Relaxed structures: amorphous SiO2/HfO2 with an oxide layer of 75% Mo and 25% Lu

Each slab has the added oxide between SiO2 below and HfO2 above. Learned potentials melted, quenched and relaxed it. DFT then relaxed only its middle, for up to 12 steps.

A slab (Hf24Lu2Mo6O117Si24), relaxed in r2SCAN:
173
Lattice="10.5 0 0 0 10.5 0 0 0 30" pbc="T T F"
O 4.05 3.231 5.065
O 6.595 4.036 5.138
O 1.349 4.02 5.317
O 7.47 6.649 5.328
O 6.12 1.372 5.475
O 3.249 5.728 5.548
O 5.039 7.69 5.483
Si 5.555 2.891 5.65
O 9.084 4.483 5.736
O 6.96 9.418 5.685
Si 2.902 4.169 5.798
Si 7.578 5.099 5.902
Si 6.583 7.89 5.964
O 8.576 0.774 6.156
Si 0.034 3.964 6.302
Si 3.808 7.034 6.312
Si 7.029 0.372 6.411
O 2.605 8.134 6.422
O 0.008 2.388 6.69
O 0.534 10.145 6.654
Si 9.966 0.881 6.966
O 5.448 2.96 7.256
Si 1.488 8.949 7.308
O 2.979 3.756 7.389
O 6.995 5.216 7.437
O 0.316 5.029 7.493
O 6.71 7.757 7.589
O 4.504 6.445 7.686
O 0.514 7.755 7.863
O 6.599 0.377 8.035
Si 4.164 3.02 8.213
Si 6.077 6.374 8.156
O 2.411 9.719 8.393
O 9.461 0.794 8.496
Si 0.559 6.25 8.504
O 3.743 1.508 8.621
Si 6.614 9.56 8.968
Si 2.614 0.562 9.322
O 1.992 6.155 9.282
O 7.974 9.028 9.516
O 1.182 1.224 9.636
O 4.691 3.719 9.564
O 9.947 6.148 9.619
O 6.15 6.361 9.738
O 5.3 9.362 9.763
Si 10.116 0.975 9.974
O 9.426 2.294 10.546
O 3.207 8.177 10.511
O 3.246 0.179 10.744
O 6.799 2.476 10.663
O 8.281 4.704 10.702
Si 2.61 6.694 10.694
O 9.807 10.132 10.87
Si 5.378 3.24 10.991
Si 4.136 9.382 10.981
O 3.914 5.865 11.109
Si 9.292 5.943 11.065
Si 8.618 9.032 11.058
Si 8.201 3.132 11.174
Si 5.51 6.029 11.239
O 8.952 7.501 11.427
O 5.904 4.571 11.766
O 4.351 2.41 11.854
O 1.516 6.738 11.863
O 1.458 3.152 12.042
O 7.434 9.48 12.033
O 6.115 7.161 12.183
O 9.976 5.367 12.418
O 4.857 9.364 12.394
O 8.379 3.035 12.789
Si 6.26 8.658 12.856
Mo 2.835 2.816 13.014
O 1.586 9.106 13.436
Mo 1.663 7.434 13.665
Mo 9.287 4.316 13.798
O 2.485 1.463 13.935
O 3.197 4.246 14.007
O 3.24 7.002 14.259
O 6.636 8.614 14.372
O 5.489 1.248 14.632
O 8.107 5.157 14.617
O 0.397 6.917 14.799
O 10.449 3.686 14.898
O 9.541 0.482 15.331
Lu 4.024 5.408 15.698
O 5.358 3.772 15.813
O 5.783 6.615 15.833
Si 6.689 7.919 15.883
Mo 5.507 2.032 16.142
O 3.185 8.943 16.173
O 8.243 7.909 16.377
O 0.537 9.128 16.641
O 0.864 1.899 16.65
Mo 10.405 0.307 16.784
O 2.216 4.896 16.837
O 7.086 1.738 16.934
O 9.679 5.343 16.868
Hf 10.164 7.245 16.904
O 5.896 9.026 16.875
O 4.015 1.607 17.061
Hf 0.466 3.826 17.072
Mo 4.162 8.763 17.536
O 9.062 0.166 18.022
O 3.863 7.058 18.087
O 9.357 3.318 18.469
O 1.152 6.808 18.496
O 1.256 0.424 18.639
O 3.846 10.136 18.611
O 9.207 7.238 18.683
O 3.852 3.617 18.827
O 6.684 3.552 18.805
O 6.699 7.165 18.826
Hf 2.883 1.772 18.853
O 1.387 3.561 18.873
Lu 8.102 5.285 18.872
O 6.711 0.05 19.005
Hf 7.865 1.841 18.955
Hf 2.735 5.361 18.976
Hf 7.915 8.857 19.004
O 9.605 9.047 20.131
O 4.372 1.659 20.206
O 4.396 5.485 20.218
O 9.56 1.642 20.308
Hf 5.377 3.604 20.292
O 9.722 5.247 20.299
Hf 0.25 7.148 20.282
Hf 0.445 0.024 20.396
Hf 0.045 3.396 20.426
Hf 5.6 7.037 20.488
O 4.567 8.704 20.499
Hf 5.406 10.463 20.522
O 1.723 5.466 20.714
O 1.687 1.835 20.756
O 6.849 1.896 20.764
O 6.887 5.271 20.77
O 1.515 8.777 20.78
O 7.061 8.789 20.803
O 3.508 0.065 22.37
O 8.757 0.066 22.363
O 3.506 3.561 22.371
O 8.755 3.563 22.365
O 3.503 7.059 22.364
O 8.753 7.061 22.359
O 0.978 0.064 22.564
O 6.226 0.06 22.561
O 0.976 3.562 22.565
O 6.225 3.56 22.563
O 0.972 7.062 22.553
O 6.223 7.061 22.553
Hf 7.341 1.811 22.848
Hf 2.089 5.314 22.848
Hf 7.339 5.311 22.842
Hf 2.09 8.811 22.846
Hf 7.339 8.811 22.84
Hf 2.092 1.814 22.855
Hf 4.753 7.059 23.948
Hf 10 7.061 23.945
Hf 4.754 0.059 23.955
Hf 10.003 0.061 23.951
Hf 4.753 3.56 23.956
Hf 10.001 3.562 23.953
O 3.455 1.814 24.334
O 8.704 1.814 24.325
O 3.454 5.314 24.326
O 8.702 5.317 24.321
O 3.456 8.81 24.32
O 8.705 8.812 24.316
O 0.646 1.812 24.378
O 5.898 1.808 24.374
O 0.645 5.314 24.372
O 5.897 5.312 24.37
O 0.647 8.809 24.37
O 5.899 8.807 24.37

A slab (Hf24Lu2Mo6O117Si24), relaxed in r2SCAN:
173
Lattice="10.5 0 0 0 10.5 0 0 0 30" pbc="T T F"
O 5.556 5.339 5.086
O 2.915 6.08 5.113
O 3.831 10.454 5.126
O 4.749 7.971 5.207
O 6.627 9.704 5.23
O 1.243 9.675 5.361
O 7.293 3.114 5.638
Si 4.431 6.442 5.592
O 9.223 9.119 5.628
O 1.045 4.351 5.747
O 0.517 7.113 5.745
Si 5.069 9.499 5.665
Si 2.395 0.167 5.924
O 1.891 1.73 5.979
O 9.864 2.401 6.05
Si 1.555 5.878 6.003
Si 6.113 4.17 6.085
Si 0.204 8.68 6.137
Si 7.862 9.688 6.306
Si 0.844 2.901 6.483
Si 8.362 2.306 6.616
O 4.822 3.277 6.557
O 8.015 0.734 6.795
O 4.457 6.346 7.206
O 5.171 9.845 7.265
O 6.718 4.893 7.424
O 2.683 10.059 7.411
O 7.599 8.615 7.521
O 1.917 5.953 7.584
O 0.293 8.938 7.744
Si 4.509 2.993 8.137
O 8.348 3.036 8.087
O 0.941 3.118 8.097
Si 4.021 10.445 8.246
O 3.85 1.557 8.336
Si 3.371 5.82 8.269
Si 7.117 3.914 8.667
O 3.652 4.265 8.686
O 5.891 2.91 8.974
Si 7.649 8.601 9.166
Si 0.229 8.67 9.348
O 3.562 6.835 9.501
Si 0.847 3.177 9.694
O 9.162 8.624 9.707
O 4.006 9.804 9.68
O 6.937 7.305 9.825
O 6.963 9.906 9.862
O 7.386 4.762 10.002
O 0.838 7.304 9.984
O 0.924 9.96 10.022
O 9.856 2.782 10.187
O 1.226 4.672 10.173
O 1.794 2.011 10.336
Si 6.799 6.038 10.831
Si 1.136 6.062 11.01
Si 1.344 0.622 11.064
Si 3.914 6.867 11.084
Si 6.923 0.122 11.312
O 7.879 1.432 11.303
O 5.234 5.941 11.27
Si 4.046 9.909 11.286
Si 9.355 2.09 11.565
O 5.337 0.336 11.666
O 4.213 8.348 11.706
O 2.669 0.07 11.847
O 2.566 6.291 11.769
O 0.011 0.976 11.957
O 0.006 5.907 12.139
O 7.637 6.031 12.213
O 9.271 3.273 12.647
O 7.461 9.708 12.566
Hf 9.065 5.156 13.178
Si 7.555 10.15 14.112
O 8.25 1.133 14.202
O 9.441 6.397 14.803
O 6.065 10.384 14.776
O 8.177 3.916 14.937
O 2.454 5.168 14.935
O 8.393 9.038 14.927
O 3.861 1.835 15.11
O 0.018 2.312 15.377
O 2.412 9.414 15.413
Mo 8.799 2.279 15.593
O 6.981 6.849 15.723
Mo 5.197 1.135 15.863
O 5.078 4.888 15.932
Mo 8.582 7.464 15.969
O 6.31 2.452 16.256
Mo 3.389 5.135 16.329
O 0.341 7.834 16.526
O 8.412 0.852 16.739
Lu 7.118 4.717 16.72
Mo 1.478 9.146 16.796
O 0.524 0.138 17.11
O 3.208 6.706 17.217
O 4.583 0.308 17.319
O 8.928 3.248 17.291
Lu 0.92 2.36 17.442
O 2.795 3.736 17.398
O 8.67 6.238 17.466
O 8.521 8.653 17.56
O 2.619 9.073 18.278
Hf 8.829 0.001 18.515
O 7.06 4.354 18.802
O 2.332 1.665 18.981
O 0.549 3.687 19.022
O 10.109 1.461 19.101
O 4.699 5.272 19.066
Hf 3.796 0.09 19.245
Hf 3.635 7.046 19.229
Hf 8.918 7.306 19.228
O 4.915 8.725 19.184
O 0.004 8.846 19.221
O 4.742 1.964 19.295
O 7.613 1.428 19.416
Hf 8.813 3.361 19.393
Hf 3.392 3.599 19.502
O 9.392 5.366 19.75
O 2.302 5.579 19.692
O 7.907 9.248 19.925
O 7.254 6.868 20.262
Hf 6.204 5.123 20.518
Hf 0.957 1.746 20.63
Hf 0.671 4.998 20.632
O 2.335 7.951 20.603
Hf 6.173 1.931 20.694
Hf 6.181 8.603 20.697
O 2.158 10.414 20.719
Mo 0.88 8.921 20.814
O 5.135 0.015 21.026
O 2.151 3.366 21.047
O 7.412 3.51 21.05
O 4.827 3.598 21.132
O 4.869 6.938 21.112
O 10.285 7.22 21.109
O 10.034 3.264 21.221
O 10.258 10.447 21.241
O 0.797 1.726 22.811
O 6.047 1.727 22.809
O 0.798 5.227 22.813
O 6.048 5.228 22.811
O 0.801 8.721 22.816
O 6.049 8.724 22.812
O 3.521 1.735 23.005
O 8.77 1.726 23.003
O 3.519 5.237 23.007
O 8.771 5.23 23.007
O 3.521 8.732 23.006
O 8.772 8.726 23.006
Hf 4.635 3.485 23.293
Hf 9.886 3.478 23.294
Hf 4.638 6.984 23.295
Hf 9.89 6.978 23.298
Hf 4.636 10.482 23.292
Hf 9.886 10.477 23.294
Hf 2.05 1.733 24.395
Hf 7.298 1.726 24.393
Hf 2.05 5.233 24.399
Hf 7.301 5.227 24.396
Hf 2.053 8.731 24.4
Hf 7.302 8.726 24.396
O 0.754 3.483 24.769
O 3.197 3.484 24.819
O 6.004 3.481 24.767
O 8.446 3.475 24.817
O 0.759 6.978 24.774
O 3.202 6.985 24.826
O 6.009 6.978 24.769
O 8.45 6.978 24.824
O 0.755 10.483 24.768
O 3.196 10.484 24.817
O 6.003 10.481 24.767
O 8.446 10.476 24.818

A slab (Hf24Lu2Mo6O117Si24), relaxed in r2SCAN:
173
Lattice="10.5 0 0 0 10.5 0 0 0 30" pbc="T T F"
O 7.792 6.409 5.116
O 9.318 0.576 5.229
O 5.131 6.697 5.224
O 4.4 3.028 5.306
O 6.5 4.325 5.269
O 0.735 9.336 5.253
O 9.634 3.344 5.4
O 1.735 3.892 5.491
O 2.828 7.731 5.513
O 7.236 1.981 5.554
O 10.344 5.91 5.607
Si 6.416 5.857 5.69
Si 8.843 1.992 5.89
Si 5.953 2.95 5.871
O 9.013 8.357 5.869
Si 0.259 4.372 6.01
Si 9.833 9.723 5.966
Si 9.035 6.769 6.071
Si 2.049 9.017 6.111
Si 3.193 3.701 6.219
O 2.794 10.474 6.218
Si 3.943 6.858 6.326
O 3.531 5.275 6.7
O 3.059 2.506 7.341
O 6.294 5.914 7.32
O 9.304 1.963 7.459
O 5.747 2.725 7.46
Si 2.815 0.906 7.571
O 0.318 4.396 7.638
O 8.743 6.346 7.644
O 4.352 7.884 7.563
O 1.593 8.544 7.593
O 9.842 10.011 7.566
Si 10.226 0.905 8.293
O 1.346 0.961 8.262
Si 7.461 5.685 8.422
O 3.918 0.04 8.456
O 7.516 4.09 8.739
Si 4.291 8.961 8.819
Si 6.281 3.041 8.934
O 1.547 6.374 9.01
Si 0.646 5.033 9.073
Si 1.628 7.989 9.097
O 5.699 8.943 9.62
O 3.056 8.419 9.747
O 9.802 1.098 9.816
O 6.833 1.756 9.75
O 5.001 3.615 9.776
O 6.999 6.341 9.808
O 1.433 3.869 9.882
O 0.397 8.654 9.887
O 9.834 5.447 9.963
O 8.303 8.883 10.504
Si 6.715 8.962 10.901
Si 9.821 8.771 11.089
Si 9.904 1.208 11.42
Si 6.862 1.465 11.356
Si 4.782 3.704 11.394
Si 6.783 6.113 11.41
Si 1.493 3.617 11.483
Si 9.784 5.775 11.568
O 6.477 10.407 11.632
O 0.641 2.232 11.827
O 3.152 3.626 11.801
O 5.544 5.112 11.794
O 8.405 1.723 11.894
O 10.033 7.361 11.909
O 6.429 7.651 11.857
O 10.152 10.156 11.915
O 5.714 2.467 12.005
O 8.211 5.516 11.981
O 0.56 4.854 12.139
O 8.002 9.112 13.82
O 4.135 6.127 14.332
O 9.583 5.191 14.532
O 9.244 0.679 14.839
O 6.524 4.942 14.789
O 1.578 1.053 14.944
O 1.823 4.261 14.935
Mo 8.525 9.567 15.352
Mo 0.561 5.224 15.502
Mo 5.149 5.732 15.588
O 10.084 2.847 15.867
O 1.238 6.888 15.898
Mo 0.3 1.208 16.007
Lu 8.251 4.134 15.977
O 8.867 7.796 15.967
O 3.076 8.752 16.044
O 4.471 0.986 16.126
O 4.649 3.773 16.117
O 5.778 7.415 16.146
O 6.953 2.393 16.429
O 7.11 9.75 16.521
O 10.125 9.942 16.645
Mo 5.278 2.319 16.929
O 3.552 5.936 17.027
Lu 4.941 9.455 16.982
O 10.288 4.939 17.12
O 7.097 5.428 17.249
Mo 2.492 7.59 17.209
Hf 7.584 7.442 17.374
O 1.025 1.137 17.724
O 5.536 0.741 18.406
O 3.782 8.077 18.416
O 1.331 8.635 18.4
O 5.03 3.273 18.633
O 6.17 8.472 18.584
O 1.749 6.232 18.739
O 8.737 8.845 18.727
O 8.734 0.906 18.758
O 8.756 6.317 18.839
Hf 10.443 10.187 18.768
O 1.764 3.722 18.942
O 8.765 3.722 18.904
Hf 3.449 5.007 19.118
O 5.287 5.873 19.111
Hf 0.043 4.974 19.195
Hf 7.151 10.254 19.194
Hf 7.11 5.041 19.344
O 0.168 1.18 20.274
O 3.417 1.191 20.264
Hf 8.81 2.298 20.325
Hf 5.16 7.58 20.314
Hf 1.837 7.718 20.337
Hf 5.13 2.145 20.386
Hf 1.821 2.321 20.394
Hf 8.861 7.639 20.43
O 6.979 1.208 20.591
O 3.406 6.379 20.61
O 0.076 6.465 20.604
O 7.084 6.536 20.688
O 0.054 9.037 20.691
O 3.623 3.709 20.801
O 6.956 3.674 20.802
O 10.477 3.699 20.833
O 3.538 8.874 20.836
O 7.081 9.056 20.847
O 1.778 2.575 22.472
O 5.275 2.576 22.472
O 8.776 2.577 22.474
O 1.778 7.827 22.464
O 5.279 7.828 22.464
O 8.78 7.827 22.466
O 1.778 5.102 22.662
O 5.275 5.102 22.659
O 8.777 5.104 22.662
O 1.778 10.354 22.662
O 5.283 10.355 22.661
O 8.781 10.356 22.658
Hf 0.028 9.238 22.948
Hf 3.53 9.239 22.945
Hf 7.031 9.239 22.945
Hf 0.026 3.987 22.953
Hf 3.526 3.985 22.954
Hf 7.026 3.988 22.951
Hf 1.779 6.574 24.049
Hf 5.277 6.575 24.047
Hf 8.778 6.575 24.049
Hf 1.779 1.322 24.056
Hf 5.281 1.322 24.055
Hf 8.78 1.323 24.055
O 0.03 2.617 24.428
O 3.526 2.615 24.43
O 7.023 2.619 24.428
O 0.031 7.868 24.421
O 3.527 7.867 24.417
O 7.028 7.87 24.419
O 0.026 0.174 24.48
O 3.531 0.173 24.475
O 7.033 0.176 24.477
O 0.027 5.427 24.477
O 3.528 5.425 24.479
O 7.026 5.429 24.474

A slab (Hf24Lu2Mo6O117Si24), relaxed in r2SCAN:
173
Lattice="10.5 0 0 0 10.5 0 0 0 30" pbc="T T F"
O 3.676 7.601 5.042
O 3.082 10.198 5.175
O 2.122 2.226 5.338
O 2.661 4.949 5.332
O 5.307 5.463 5.257
O 0.123 4.007 5.533
O 5.762 9.239 5.548
Si 3.829 6.07 5.639
Si 4.127 9.036 5.721
O 0.396 0.261 5.766
O 7.866 4.524 5.79
O 7.292 7.121 5.782
O 8.358 9.813 5.845
Si 1.979 0.696 5.914
O 8.884 2.026 5.891
Si 1.704 3.715 5.895
Si 6.698 5.622 6.138
Si 9.169 3.607 6.216
Si 7.172 8.71 6.214
Si 9.377 0.523 6.344
O 3.804 6.419 7.221
O 4.008 9.13 7.337
O 2.336 0.606 7.509
O 1.901 3.538 7.498
O 6.119 5.39 7.689
O 9.402 3.874 7.801
O 7.287 8.563 7.848
O 9.405 0.626 7.971
O 8.967 6.445 8.085
Si 3.455 10.267 8.333
Si 4.685 5.792 8.413
Si 9.754 5.168 8.706
O 0.86 5.498 8.758
Si 8.414 7.812 8.759
O 4.608 0.813 8.855
Si 2.001 4.314 8.922
O 9.718 8.762 9.03
O 3.593 4.693 9.065
Si 9.761 10.361 9.35
O 4.759 6.954 9.561
O 2.808 9.508 9.609
O 0.664 0.322 10.051
O 9.066 4.914 10.127
O 7.684 7.52 10.146
O 8.495 0.177 10.301
O 1.449 3.49 10.253
Si 4.892 1.087 10.458
O 5.622 2.524 10.586
O 5.926 5.09 10.664
Si 2.104 10.427 10.751
O 3.346 1.002 11.085
Si 5.01 6.388 11.053
O 6.012 0.137 11.224
Si 6.084 3.738 11.533
Si 7.603 0.001 11.629
Si 8.823 4.884 11.708
Si 7.486 7.557 11.736
Si 0.975 3.425 11.833
O 3.684 5.908 11.858
O 7.642 3.787 12.022
O 5.899 7.334 12.01
O 1.776 9.668 12.129
O 0.339 1.978 12.284
O 10.285 4.465 12.276
O 8.385 6.332 12.326
O 7.861 9.025 12.295
O 8.236 1.084 12.666
O 2.304 3.773 12.687
O 4.993 3.818 12.726
Si 3.624 4.665 12.915
Si 9.701 1.37 13.325
Mo 1.892 9.288 13.974
O 10.265 10.495 13.976
O 3.224 8.268 14.053
O 3.61 5.248 14.429
O 9.508 2.518 14.488
O 0.588 8.272 14.654
O 2.18 0.126 15.107
O 0.889 4.654 15.119
O 5.389 3.043 15.224
O 5.142 9.849 15.186
Mo 9.974 3.904 15.638
Mo 9.595 9.396 15.612
O 8.312 10.486 15.59
O 8.723 5.129 15.824
O 8.761 7.876 15.92
Mo 4.063 5.505 16.192
O 5.692 6.146 16.369
Mo 5.496 2.563 16.84
O 3.017 6.629 16.847
Mo 5.198 10.022 16.846
O 6.466 1.027 16.96
O 4.008 1.319 16.99
O 0.05 9.775 17.12
Lu 2.027 0.605 17.247
O 10.358 3.256 17.241
O 3.846 3.997 17.228
Lu 7.722 6.465 17.199
O 6.698 3.784 17.433
O 6.452 8.805 17.362
O 3.506 9.378 17.401
O 1.735 2.333 18.918
O 8.58 7.706 18.896
O 8.493 5.129 18.967
O 5.158 2.506 19.081
O 1.645 4.894 19.2
O 1.597 7.765 19.158
O 1.641 10.241 19.175
O 5.193 10.275 19.168
O 8.638 2.576 19.269
O 5.143 4.997 19.317
O 5.103 7.761 19.268
O 8.613 10.204 19.271
Hf 10.451 3.587 19.372
Hf 10.355 8.957 19.42
Hf 3.407 3.736 19.457
Hf 6.899 3.693 19.537
Hf 3.368 8.834 19.497
Hf 6.877 8.959 19.502
Hf 8.623 6.316 20.648
Hf 1.69 1.082 20.703
Hf 5.146 1.095 20.687
Hf 8.636 1.108 20.7
Hf 1.583 6.321 20.654
Hf 5.12 6.365 20.744
O 10.298 7.483 20.847
O 3.393 2.238 20.886
O 10.495 2.204 20.859
O 6.948 7.476 20.91
O 6.851 2.202 20.962
O 10.299 4.912 21.039
O 3.319 7.412 20.976
O 3.349 4.917 21.143
O 3.393 10.165 21.109
O 10.429 10.167 21.104
O 6.959 4.946 21.164
O 6.851 10.198 21.158
O 1.631 0.818 22.81
O 5.131 0.821 22.804
O 8.622 0.82 22.806
O 1.633 6.07 22.814
O 5.135 6.072 22.816
O 8.624 6.071 22.818
O 1.635 3.541 23.003
O 5.132 3.544 23.008
O 8.63 3.544 23.006
O 1.634 8.791 23.006
O 5.137 8.79 23.009
O 8.633 8.79 23.006
Hf 3.384 4.657 23.297
Hf 6.881 4.661 23.3
Hf 10.384 4.657 23.295
Hf 3.386 9.905 23.29
Hf 6.883 9.907 23.29
Hf 10.383 9.906 23.291
Hf 1.633 2.068 24.393
Hf 5.132 2.067 24.393
Hf 8.63 2.07 24.392
Hf 1.634 7.32 24.398
Hf 5.135 7.32 24.402
Hf 8.633 7.321 24.402
O 3.385 0.771 24.763
O 6.878 0.774 24.764
O 10.376 0.773 24.762
O 3.381 3.213 24.822
O 6.881 3.216 24.822
O 10.384 3.214 24.815
O 3.384 6.023 24.772
O 6.881 6.024 24.78
O 10.384 6.024 24.77
O 3.384 8.465 24.82
O 6.886 8.469 24.824
O 10.384 8.466 24.82

A slab (Hf24Lu2Mo6O117Si24), relaxed in r2SCAN:
173
Lattice="10.5 0 0 0 10.5 0 0 0 31" pbc="T T F"
O 2.317 4.683 5.474
O 10.159 4.002 5.637
O 4.77 3.497 5.668
O 4.715 6.122 5.745
O 7.372 3.883 6.026
Si 3.841 4.795 6.067
O 1.594 2.268 6.248
Si 1.159 3.825 6.263
O 6.919 7.622 6.279
O 6.469 1.469 6.5
O 2.811 0.039 6.62
Si 6.066 3.047 6.551
Si 8.874 3.632 6.588
O 8.157 9.908 6.621
Si 5.41 7.195 6.755
O 4.389 8.449 6.823
O 8.982 2.022 6.882
O 9.612 7.793 7.035
Si 7.846 0.887 7.177
Si 8.081 8.376 7.162
Si 2.26 1.358 7.397
Si 3.17 9.232 7.514
O 3.602 4.779 7.666
O 1.856 8.238 7.68
O 1.033 4.197 7.85
O 8.996 4.578 7.911
O 5.712 3.369 8.123
O 3.384 2.216 8.209
Si 0.318 7.854 8.156
O 5.585 6.609 8.27
O 1.217 0.791 8.499
Si 4.162 3.597 8.608
O 7.567 8.204 8.722
O 7.768 0.681 8.763
Si 10.361 4.846 8.763
O 0.245 6.421 8.929
O 3.718 9.927 8.89
O 10.392 9.069 9.132
Si 6.672 7.049 9.385
Si 0.654 10.361 9.664
O 7.646 5.895 9.969
O 4.229 4.108 10.107
O 10.402 4.101 10.191
Si 7.483 1.324 10.275
O 8.142 2.813 10.317
Si 3.309 9.961 10.485
O 10.346 0.862 10.569
O 1.751 9.678 10.604
O 5.856 7.522 10.69
O 5.958 1.495 10.822
O 3.548 0.957 11.05
Si 9.306 3.505 11.223
O 3.885 8.801 11.444
O 8.115 0.463 11.52
Si 4.725 4.577 11.564
Si 7.648 5.799 11.607
O 3.933 6.006 11.805
Si 4.688 7.47 11.793
Si 4.757 1.598 11.911
O 6.238 5.011 11.944
Si 9.613 0.882 12.001
O 8.796 4.757 12.096
O 9.764 2.457 12.362
O 4.508 3.167 12.385
O 8.052 7.122 12.364
O 10.211 0.021 13.173
O 4.793 0.718 13.303
O 5.209 7.662 13.343
O 0.663 8.109 13.51
O 2.287 10.373 13.588
Lu 9.488 6.905 13.895
Si 0.856 9.63 13.913
Si 3.543 0.539 14.367
O 0.488 5.324 14.468
O 3.288 2.209 14.662
O 7.323 6.35 14.829
O 4.484 5.223 14.902
Mo 5.644 6.725 14.871
O 8.791 8.778 14.867
O 0.619 9.817 15.547
O 5.854 3.046 15.643
Mo 4.187 3.491 15.566
O 3.623 10.465 15.842
O 2.303 4.119 16.13
Mo 1 5.598 16.131
O 2.057 6.916 16.216
O 5.373 7.734 16.177
O 9.807 6.554 16.376
Mo 9.311 9.38 16.424
O 8.756 0.486 16.699
O 8.315 2.943 17.342
O 7.007 5.318 17.288
Lu 2.043 10.321 17.29
O 4.165 3.223 17.384
O 8.047 8.447 17.417
O 0.673 1.689 17.459
Hf 8.375 6.577 17.826
O 0.09 9.105 17.843
Hf 6.536 3.487 17.907
O 0.638 4.731 17.858
Hf 2.074 3.054 17.967
Hf 9.367 1.777 18.411
O 5.97 1.47 18.482
O 2.748 1.336 18.896
O 5.253 4.954 19.086
O 2.454 9.255 19.079
O 9.757 6.727 19.365
O 8.21 0.63 19.747
O 10.014 3.232 19.719
O 2.263 3.967 19.702
O 7.232 6.773 19.677
Hf 0.666 8.469 19.676
O 7.284 3.296 19.788
O 1.773 6.743 19.822
Hf 0.491 5.096 20.001
O 0.468 0.002 20.3
Mo 5.998 1.365 20.253
Mo 5.7 5.944 20.423
O 4.718 7.453 20.418
O 4.855 0.087 20.618
Hf 2.531 0.19 20.586
O 4.829 2.675 20.691
O 9.919 8.485 21.316
Hf 8.638 3.28 21.354
Hf 3.178 3.539 21.428
O 9.541 5.164 21.438
Hf 2.992 6.964 21.384
Hf 8.482 7.09 21.356
Hf 9.071 10.447 21.462
O 4.357 5.286 21.616
O 2.124 8.765 21.659
O 7.073 1.684 21.818
O 2.185 1.835 21.757
O 1.797 5.211 21.831
O 6.952 5.431 21.781
O 7.438 8.756 21.817
O 9.689 1.75 21.937
O 3.077 0.006 23.472
O 8.329 -0.001 23.48
O 3.075 3.508 23.476
O 8.326 3.505 23.479
O 3.071 7.015 23.474
O 8.323 7.004 23.478
O 0.552 0.007 23.667
O 5.803 0.006 23.672
O 0.55 3.508 23.668
O 5.803 3.506 23.673
O 0.547 7.008 23.668
O 5.798 7.006 23.67
Hf 1.668 1.757 23.957
Hf 6.918 1.755 23.965
Hf 1.664 5.26 23.958
Hf 6.915 5.258 23.964
Hf 1.667 8.758 23.956
Hf 6.916 8.756 23.963
Hf 4.33 0.005 25.057
Hf 9.585 0.003 25.059
Hf 4.331 3.505 25.06
Hf 9.583 3.505 25.061
Hf 4.328 7.007 25.058
Hf 9.581 7.006 25.06
O 3.039 1.758 25.429
O 8.292 1.758 25.435
O 3.035 5.261 25.429
O 8.289 5.258 25.434
O 3.038 8.762 25.43
O 8.289 8.755 25.436
O 0.232 1.755 25.48
O 5.479 1.755 25.486
O 0.229 5.257 25.483
O 5.476 5.257 25.486
O 0.231 8.756 25.483
O 5.479 8.754 25.485
